Relaxed point defects in Ag2ZnGeS4 (I-4)

Each is one defect in a periodic cell, named by the atoms that it adds and removes. Nearby atoms may have rearranged, and its site needn't be the most stable one. Unless it was free, the lattice is the bulk crystal's, which may come from another functional.

Zn in place of one S atom (Ag12Ge6S23Zn7, charge +3, atomic moments summing to 0.7 μB), loosely relaxed in r2SCAN:
48
Lattice="-8.6163 2.8721 -5.2054 -2.8721 8.6163 5.2054 2.8721 8.6163 -5.2054" pbc="T T T"
Ag -5.651 8.704 -8.019
Zn -2.567 10.969 -7.357
Ag -6.024 14.543 -7.407
S -7.071 7.066 -6.649
S -7.057 12.545 -6.516
S -4.398 10.127 -6.396
Ag -8.492 8.787 -5.349
Ag -8.508 14.269 -5.29
Ag -2.809 8.54 -5.194
Ge -5.822 5.727 -5.124
Ge -5.706 11.446 -5.11
Ge -0.004 11.49 -5.129
Ag -2.827 14.317 -5.108
Ge -5.665 17.184 -5.115
Zn -8.34 5.873 -4.954
S -4.536 7.136 -3.952
S 1.14 7.045 -3.892
S -6.928 10.075 -3.863
S -1.183 10.091 -3.904
S -4.506 12.853 -3.881
S -6.923 15.789 -3.92
Ag -2.944 5.695 -2.69
Zn -0.044 8.55 -2.568
Zn -5.679 8.603 -2.564
Ag -8.529 11.499 -2.578
Ag -2.869 11.455 -2.562
Zn -5.739 14.321 -2.536
Zn 0.058 14.459 -2.421
S -1.562 7.346 -1.329
S -1.427 13.106 -1.264
S -4.21 15.55 -1.278
S -4.229 4.042 -1.245
S -7.164 7.371 -1.224
S -4.234 9.816 -1.226
S -9.856 9.868 -1.188
S -7.299 13.181 -1.231
S -1.263 1.794 -1.143
Ag -0.364 16.856 -0.367
Ag -5.796 11.501 -0.113
Ge -2.847 8.591 0.008
Ge -2.878 14.273 -0.02
S -1.562 9.933 1.248
S -4.144 12.925 1.214
S -1.56 4.29 1.254
S -4.006 7.174 1.311
S -7.272 9.961 1.329
Zn -2.733 11.547 2.348
Ag -5.597 8.544 2.658

Zn in place of one S atom (Ag12Ge6S23Zn7, charge -1, atomic moments summing to 0.7 μB), relaxed in r2SCAN:
48
Lattice="-8.6163 2.8721 -5.2054 -2.8721 8.6163 5.2054 2.8721 8.6163 -5.2054" pbc="T T T"
Zn -3.47 11.257 -8.073
Ag -5.685 8.808 -7.976
Ag -6.394 14.458 -7.435
S -7.006 7.108 -6.645
S -4.341 10.124 -6.278
S -7.249 12.489 -6.334
Ag -2.355 8.72 -5.306
Ge -5.67 5.917 -5.191
Ag -8.477 8.621 -5.245
Ag -8.579 14.389 -5.162
Ge -5.734 11.391 -5.097
Ag -8.24 3.172 -4.65
S -4.147 7.304 -4.196
S 1.175 7.206 -4.029
S -4.514 12.898 -3.995
S -6.935 15.875 -3.938
S -6.933 10.055 -3.765
S -1.122 10.243 -3.784
Zn -6.925 4.98 -3.347
Zn -5.551 8.427 -2.771
Ag -3.067 5.714 -2.58
Zn -0.093 8.507 -2.602
Zn -5.773 14.346 -2.643
Ag -8.677 11.465 -2.504
Ag -3.006 11.501 -2.523
S -6.947 6.797 -1.836
S -4.202 3.844 -1.387
S -4.122 15.507 -1.437
S -1.464 13.126 -1.274
S -7.243 13.196 -1.307
S -1.565 7.337 -1.245
S -4.345 9.781 -1.242
S -10.113 9.942 -1.112
S -1.242 1.676 -1.035
Ag -5.484 5.62 -0.109
Ge -8.52 8.573 -0.124
Ge -2.792 2.931 0.036
Ge -2.912 8.616 0.016
Ge -2.87 14.328 -0.015
Ag -5.858 11.522 0.065
S -1.66 4.435 1.281
S -4.191 7.301 1.308
S -1.677 9.989 1.28
S -4.094 12.979 1.286
S -7.497 10.031 1.357
Zn -2.813 11.549 2.633
Zn -2.922 5.908 2.678
Ag -5.691 8.904 2.744

Zn in place of one Ag atom (Ag11Ge6S24Zn7, charge +1), relaxed in r2SCAN:
48
Lattice="-8.6163 2.8721 -5.2054 -2.8721 8.6163 5.2054 2.8721 8.6163 -5.2054" pbc="T T T"
Ag -5.757 8.621 -7.795
Zn -2.852 11.48 -7.778
Zn -5.746 14.352 -7.809
S -7.022 12.784 -6.565
S -7.155 6.972 -6.471
S -4.346 10.275 -6.475
Ag -8.58 2.887 -5.166
Ge -5.768 5.794 -5.195
Ag -2.852 8.6 -5.188
Ge 0.032 11.43 -5.218
Ge -5.69 11.518 -5.205
Ge -5.805 17.208 -5.198
S -6.969 10.161 -3.968
S -4.536 7.131 -3.909
S 1.226 7.127 -3.934
S -1.214 10.118 -3.921
S -4.521 12.901 -3.911
S -6.988 15.824 -3.916
S -7.025 4.458 -3.821
Ag -2.842 5.768 -2.591
Zn -5.782 8.621 -2.647
Zn 0.026 8.638 -2.638
Ag -8.634 11.506 -2.605
Ag -2.909 11.471 -2.572
Zn 0.014 14.344 -2.586
Zn -5.768 14.353 -2.556
S -7.343 7.334 -1.368
S -1.466 1.624 -1.296
S -4.2 4.078 -1.261
S -1.445 7.435 -1.286
S -10.006 9.833 -1.277
S -4.297 9.788 -1.277
S -1.493 13.141 -1.29
S -4.249 15.569 -1.279
S -7.283 13.146 -1.228
Ag -5.752 5.758 -0.017
Ag -0.035 5.753 0.025
Ge -2.87 8.604 -0.02
Ag -5.728 11.493 0.017
Ag -0.01 11.466 -0.012
Ge -2.865 14.36 -0.006
S -4.055 7.189 1.245
S -7.424 9.975 1.247
S -1.667 9.995 1.257
S -4.081 12.986 1.272
S -1.565 4.142 1.356
Ag -5.738 8.59 2.569
Zn -2.869 11.491 2.581

Zn in place of one Ge atom (Ag12Ge5S24Zn7, charge -2), relaxed in r2SCAN:
48
Lattice="-8.6163 2.8721 -5.2054 -2.8721 8.6163 5.2054 2.8721 8.6163 -5.2054" pbc="T T T"
Ag -5.748 11.49 -10.35
Ag -5.743 8.624 -7.782
Zn -2.877 11.391 -7.825
Ag -5.772 14.333 -7.813
S -4.334 10.26 -6.564
S -7.139 6.945 -6.485
S -7.171 12.738 -6.525
Ag -2.966 8.651 -5.271
Ge -5.74 5.745 -5.213
Zn -5.74 11.49 -5.211
Ge -0.036 11.491 -5.22
Ag -8.591 14.316 -5.239
Ge -5.737 17.189 -5.208
Ag -8.593 8.647 -5.128
Ag -2.865 14.302 -5.099
S -1.258 10.11 -3.977
S -6.925 4.359 -3.932
S -4.551 7.119 -3.916
S 1.185 7.132 -3.889
S -6.987 10.064 -3.889
S -4.49 12.891 -3.866
S -6.942 15.839 -3.914
Ag -2.876 5.764 -2.598
Zn -5.84 8.617 -2.622
Zn 0.004 8.719 -2.587
Ag -8.585 11.463 -2.606
Ag -2.885 11.497 -2.593
Zn 0.008 14.344 -2.587
Zn -5.651 14.351 -2.627
Ag -2.897 17.217 -2.606
S -1.502 1.652 -1.27
S -4.254 4.07 -1.326
S -7.232 7.345 -1.252
S -1.484 7.416 -1.29
S -4.247 9.776 -1.293
S -7.236 13.188 -1.308
S -10.009 9.808 -1.244
S -1.476 13.158 -1.235
S -4.259 15.602 -1.215
Ag -5.709 11.517 -0.084
Ge -2.864 8.605 -0.003
Ge -2.864 14.381 0.015
S -1.682 4.261 1.242
S -7.351 9.993 1.194
S -4.072 7.226 1.285
S -1.674 9.984 1.304
S -4.083 12.976 1.273
Zn -2.88 11.478 2.612

Zn in place of one Ge atom (Ag12Ge5S24Zn7, charge -1, atomic moments summing to 0.8 μB), relaxed in r2SCAN:
48
Lattice="-8.6163 2.8721 -5.2054 -2.8721 8.6163 5.2054 2.8721 8.6163 -5.2054" pbc="T T T"
Ag -5.738 11.488 -10.355
Ag -5.742 8.618 -7.799
Zn -2.864 11.396 -7.821
Ag -5.779 14.354 -7.824
S -4.339 10.25 -6.559
S -7.137 6.949 -6.477
S -7.164 12.746 -6.536
Ag -2.959 8.658 -5.278
Ge -5.738 5.736 -5.217
Zn -5.749 11.482 -5.205
Ge -0.027 11.486 -5.225
Ag -8.591 14.314 -5.223
Ge -5.734 17.202 -5.201
Ag -8.621 8.638 -5.133
Ag -2.891 14.311 -5.104
S -1.273 10.113 -3.978
S -6.926 4.361 -3.919
S -4.541 7.125 -3.93
S 1.194 7.135 -3.889
S -7.001 10.047 -3.903
S -4.496 12.886 -3.869
S -6.936 15.838 -3.915
Ag -2.888 5.767 -2.601
Zn -5.826 8.609 -2.625
Zn -0.001 8.702 -2.585
Ag -8.584 11.457 -2.614
Ag -2.879 11.518 -2.592
Zn -5.659 14.356 -2.614
Zn 0.003 14.358 -2.584
Ag -2.891 17.211 -2.608
S -1.501 1.646 -1.27
S -4.262 4.08 -1.306
S -1.483 7.41 -1.288
S -4.241 9.784 -1.31
S -7.236 13.175 -1.312
S -7.228 7.342 -1.245
S -10 9.81 -1.25
S -1.474 13.159 -1.238
S -4.254 15.599 -1.212
Ag -5.703 11.517 -0.08
Ge -2.861 8.613 -0.004
Ge -2.864 14.374 0.025
S -7.345 9.995 1.204
S -1.684 4.252 1.259
S -4.077 7.226 1.269
S -1.669 9.985 1.303
S -4.085 12.977 1.282
Zn -2.879 11.48 2.616

Ge in place of one S atom (Ag12Ge7S23Zn6, charge -2), relaxed in r2SCAN:
48
Lattice="-8.6163 2.8721 -5.2054 -2.8721 8.6163 5.2054 2.8721 8.6163 -5.2054" pbc="T T T"
Ag -5.68 8.71 -7.851
Ag -5.866 14.388 -7.79
S -7.062 7.016 -6.594
S -4.311 10.219 -6.39
S -7.175 12.656 -6.374
Ag -8.538 8.564 -5.23
Ge -5.721 11.437 -5.185
Ag -8.61 14.415 -5.153
Ge -5.888 5.643 -5.145
Ag -2.762 8.611 -5.101
S -4.512 7.144 -4.021
S 1.195 7.132 -3.965
S -4.498 12.864 -3.955
S -6.913 15.896 -3.957
S -6.953 10.093 -3.884
S -1.142 10.129 -3.883
Ge -7.216 4.281 -3.779
Zn -5.762 2.857 -2.673
Ag -2.975 5.744 -2.605
Zn -5.71 8.531 -2.647
Zn 0.026 8.595 -2.577
Ag -2.88 11.468 -2.593
Ag -8.581 11.563 -2.567
Zn -5.719 14.371 -2.648
S -1.467 1.687 -1.314
S -4.257 4.005 -1.29
S -7.265 7.393 -1.325
S -1.497 7.376 -1.281
S -9.972 9.838 -1.322
S -4.279 9.811 -1.274
S -7.195 13.239 -1.334
S -1.499 13.16 -1.268
S -4.233 15.574 -1.3
Ag -5.742 5.715 -0.142
Ge -2.818 2.907 0.003
Ge -2.872 8.615 -0.019
Ge -8.556 8.661 -0.024
Ag -5.848 11.519 -0.049
Ge -2.91 14.346 0.016
S -4.1 7.213 1.219
S -1.669 4.342 1.294
S -7.325 9.947 1.319
S -1.685 10.001 1.27
S -4.141 12.96 1.257
Zn -2.891 5.777 2.615
Ag -5.66 8.584 2.648
Zn -2.854 11.551 2.614
Ag -2.868 8.584 5.18

Ge in place of one S atom (Ag12Ge7S23Zn6, charge -1, atomic moments summing to 0.6 μB), relaxed in r2SCAN:
48
Lattice="-8.6163 2.8721 -5.2054 -2.8721 8.6163 5.2054 2.8721 8.6163 -5.2054" pbc="T T T"
Ag -5.665 8.715 -7.852
Ag -5.886 14.361 -7.782
S -7.056 7.024 -6.596
S -4.304 10.209 -6.38
S -7.156 12.643 -6.4
Ge -5.832 5.695 -5.179
Ag -8.537 8.572 -5.242
Ge -5.716 11.436 -5.182
Ag -8.62 14.38 -5.171
Ag -2.763 8.593 -5.105
S -4.516 7.145 -3.984
S -4.503 12.867 -3.954
S -6.931 15.869 -3.963
S 1.185 7.113 -3.947
S -6.958 10.1 -3.89
S -1.147 10.13 -3.883
Ge -7.17 4.256 -3.824
Zn -5.735 2.85 -2.614
Ag -2.942 5.753 -2.605
Zn -5.708 8.573 -2.64
Zn 0.012 8.587 -2.578
Ag -8.593 11.55 -2.582
Ag -2.886 11.477 -2.593
Zn -5.723 14.366 -2.644
S -1.498 1.709 -1.332
S -4.23 4.026 -1.274
S -7.254 7.384 -1.334
S -1.496 7.382 -1.272
S -4.271 9.821 -1.269
S -9.983 9.854 -1.281
S -7.209 13.223 -1.327
S -1.492 13.158 -1.274
S -4.236 15.569 -1.299
Ag -5.724 5.722 -0.087
Ag -0.084 17.223 -0.053
Ge -2.827 2.899 0.018
Ge -8.583 8.622 -0.025
Ge -2.871 8.619 -0.012
Ag -5.825 11.519 -0.047
Ge -2.901 14.344 0.001
S -4.092 7.224 1.242
S -1.658 4.334 1.281
S -7.358 9.947 1.275
S -1.683 10.002 1.281
S -4.126 12.969 1.251
Zn -2.884 5.78 2.621
Ag -5.701 8.597 2.621
Zn -2.85 11.557 2.606

Ge in place of one Ag atom (Ag11Ge7S24Zn6, charge +3), loosely relaxed in r2SCAN:
48
Lattice="-8.6163 2.8721 -5.2054 -2.8721 8.6163 5.2054 2.8721 8.6163 -5.2054" pbc="T T T"
Ag -5.706 11.498 -10.364
Ag -5.775 8.609 -7.794
Ge -5.737 14.363 -7.795
Zn -2.788 11.414 -7.68
S -6.988 12.863 -6.606
S -7.202 6.999 -6.475
S -4.353 10.253 -6.468
Ge 0.035 11.336 -5.27
Ge -5.765 5.878 -5.239
Ag -2.838 8.571 -5.188
Ge -5.607 11.525 -5.163
Ge -5.896 17.216 -5.131
S -6.972 10.213 -3.982
S -4.519 7.113 -3.893
S 1.241 7.123 -3.947
S -1.25 10.153 -3.918
S -4.496 12.941 -3.892
S -7.03 15.786 -3.895
S -7.094 4.499 -3.773
Zn -0.04 8.6 -2.745
Zn -5.737 8.664 -2.74
Ag -2.779 5.774 -2.59
Ag -8.643 11.536 -2.605
Ag -2.961 11.466 -2.518
Zn -5.784 14.349 -2.507
Zn -0.024 14.406 -2.501
S -7.384 7.27 -1.394
S -1.438 1.58 -1.332
S -4.143 4.088 -1.254
S -1.416 7.447 -1.283
S -4.341 9.772 -1.262
S -9.99 9.862 -1.272
S -1.492 13.124 -1.297
S -4.243 15.577 -1.291
S -7.323 13.14 -1.192
Ag -5.727 5.748 -0.011
Ag -0.033 5.792 0.035
Ge -2.87 8.605 -0.037
Ag -0.047 11.446 -0.026
Ag -5.732 11.505 0.028
Ge -2.863 14.36 -0.021
S -4.035 7.157 1.217
S -7.429 9.962 1.235
S -1.663 9.987 1.24
S -4.079 12.987 1.247
S -1.482 4.096 1.387
Ag -5.725 8.562 2.537
Zn -2.87 11.493 2.534

Ge in place of one Ag atom (Ag11Ge7S24Zn6, charge +1), relaxed in r2SCAN:
48
Lattice="-8.6163 2.8721 -5.2054 -2.8721 8.6163 5.2054 2.8721 8.6163 -5.2054" pbc="T T T"
Ag -5.734 8.631 -7.852
Zn -2.868 11.447 -7.794
Ag -5.771 14.344 -7.827
S -7.125 6.98 -6.496
S -4.384 10.276 -6.494
S -7.127 12.7 -6.482
Ge -5.732 5.769 -5.243
Ag -8.604 8.64 -5.195
Ag -2.876 8.63 -5.219
Ge -5.752 11.485 -5.196
Ge -0.059 11.546 -5.185
Ag -8.619 14.335 -5.182
Ge -5.686 17.164 -5.183
S -6.964 4.346 -3.956
S -4.542 7.131 -3.943
S 1.194 7.149 -3.932
S -6.965 10.116 -3.912
S -1.237 10.123 -3.936
S -4.531 12.863 -3.932
S -6.951 15.829 -3.928
Ag -2.885 5.768 -2.614
Zn -5.742 8.621 -2.603
Zn -0.036 8.66 -2.573
Ag -8.627 11.506 -2.571
Ag -2.894 11.497 -2.586
Zn -5.743 14.336 -2.608
Zn -0.023 14.333 -2.62
Ag -2.859 17.232 -2.556
S -1.538 1.753 -1.298
S -4.287 4.112 -1.295
S -7.209 7.36 -1.292
S -1.498 7.407 -1.276
S -9.932 9.749 -1.293
S -4.255 9.819 -1.268
S -7.229 13.143 -1.268
S -1.483 13.14 -1.261
S -4.263 15.569 -1.283
Ag -5.733 5.752 0.015
Ge -2.879 8.613 0.005
Ag -5.741 11.47 0.007
Ge -2.892 14.346 -0.03
S -1.658 4.264 1.27
S -4.083 7.246 1.305
S -7.389 9.972 1.284
S -1.667 9.986 1.299
S -4.096 12.993 1.268
Zn -2.845 11.53 2.564
Ge -2.874 8.613 5.075

Ge in place of one Ag atom (Ag11Ge7S24Zn6, charge +2, atomic moments summing to 0.7 μB), relaxed in r2SCAN:
48
Lattice="-8.6163 2.8721 -5.2054 -2.8721 8.6163 5.2054 2.8721 8.6163 -5.2054" pbc="T T T"
Ag -5.72 11.5 -10.375
Ag -5.78 8.603 -7.794
Zn -2.822 11.418 -7.728
S -7.169 6.964 -6.46
S -4.364 10.247 -6.474
S -7.076 12.747 -6.523
Ge -5.733 5.809 -5.232
Ag -2.844 8.583 -5.186
Ge 0.001 11.41 -5.243
Ge -5.666 11.49 -5.177
Ge -5.834 17.234 -5.161
S -6.966 4.384 -3.871
S -4.522 7.113 -3.907
S 1.229 7.124 -3.94
S -1.238 10.137 -3.915
S -6.967 10.159 -3.948
S -4.515 12.908 -3.921
S -6.997 15.82 -3.914
Zn -5.729 8.644 -2.682
Zn -0.025 8.601 -2.691
Ge -8.614 5.736 -2.618
Ag -2.825 5.758 -2.596
Ag -8.633 11.522 -2.601
Ag -2.929 11.49 -2.554
Zn -5.752 14.366 -2.56
Zn -0.03 14.4 -2.543
S -1.465 1.628 -1.295
S -4.21 4.083 -1.271
S -7.298 7.373 -1.324
S -1.45 7.427 -1.285
S -4.298 9.799 -1.273
S -9.996 9.851 -1.278
S -1.488 13.135 -1.284
S -4.241 15.574 -1.281
S -7.261 13.148 -1.248
Ag -5.739 5.75 -0.012
Ag -0.016 5.78 0.022
Ge -2.868 8.613 -0.025
Ag -5.729 11.503 0.023
Ag -0.027 11.462 -0.009
Ge -2.866 14.357 -0.009
S -4.065 7.2 1.237
S -1.618 4.212 1.311
S -7.409 9.974 1.254
S -1.665 9.991 1.261
S -4.078 12.986 1.267
Ag -5.726 8.587 2.577
Zn -2.872 11.491 2.568

Ge in place of one Zn atom (Ag12Ge7S24Zn5, charge +2), relaxed in r2SCAN:
48
Lattice="-8.6163 2.8721 -5.2054 -2.8721 8.6163 5.2054 2.8721 8.6163 -5.2054" pbc="T T T"
Ag -5.801 8.691 -7.774
S -7.136 6.969 -6.519
S -4.378 10.34 -6.482
S -7.15 12.719 -6.503
Ge -5.763 5.834 -5.207
Ag -2.891 8.66 -5.221
Ge -5.842 11.462 -5.232
Ge -0.009 11.485 -5.206
S -6.909 4.362 -4.004
S 1.171 7.142 -3.983
S -1.246 10.1 -3.956
S -4.49 7.136 -3.947
S -6.97 10.088 -3.911
S -4.556 12.908 -3.895
S -6.93 15.815 -3.857
Ag -8.595 5.699 -2.651
Zn -5.732 2.914 -2.609
Ag -2.882 5.749 -2.559
Zn -5.717 8.601 -2.597
Zn -0.048 8.62 -2.614
Ag -8.664 11.436 -2.596
Ag -2.842 11.475 -2.567
Ge -5.744 14.341 -2.608
S -1.516 1.647 -1.274
S -4.267 4.092 -1.262
S -7.215 7.359 -1.288
S -1.486 7.401 -1.266
S -4.243 9.813 -1.279
S -1.463 13.135 -1.28
S -7.187 13.16 -1.33
S -4.298 15.528 -1.327
S -9.993 9.778 -1.212
Ag -0.001 0.018 -0.002
Ag -0.023 5.732 0.015
Ag -5.685 5.762 0.021
Ge -8.523 8.621 -0.021
Ge -2.861 8.609 0.009
Ag -5.711 11.442 0.016
Ag -0.015 11.466 0.024
Ge -2.848 14.272 0.025
S -1.656 4.224 1.286
S -4.066 7.24 1.307
S -7.391 10.006 1.291
S -1.659 9.989 1.303
S -4.117 12.971 1.288
Zn -2.838 5.738 2.583
Ag -5.743 8.627 2.581
Zn -2.905 11.456 2.606
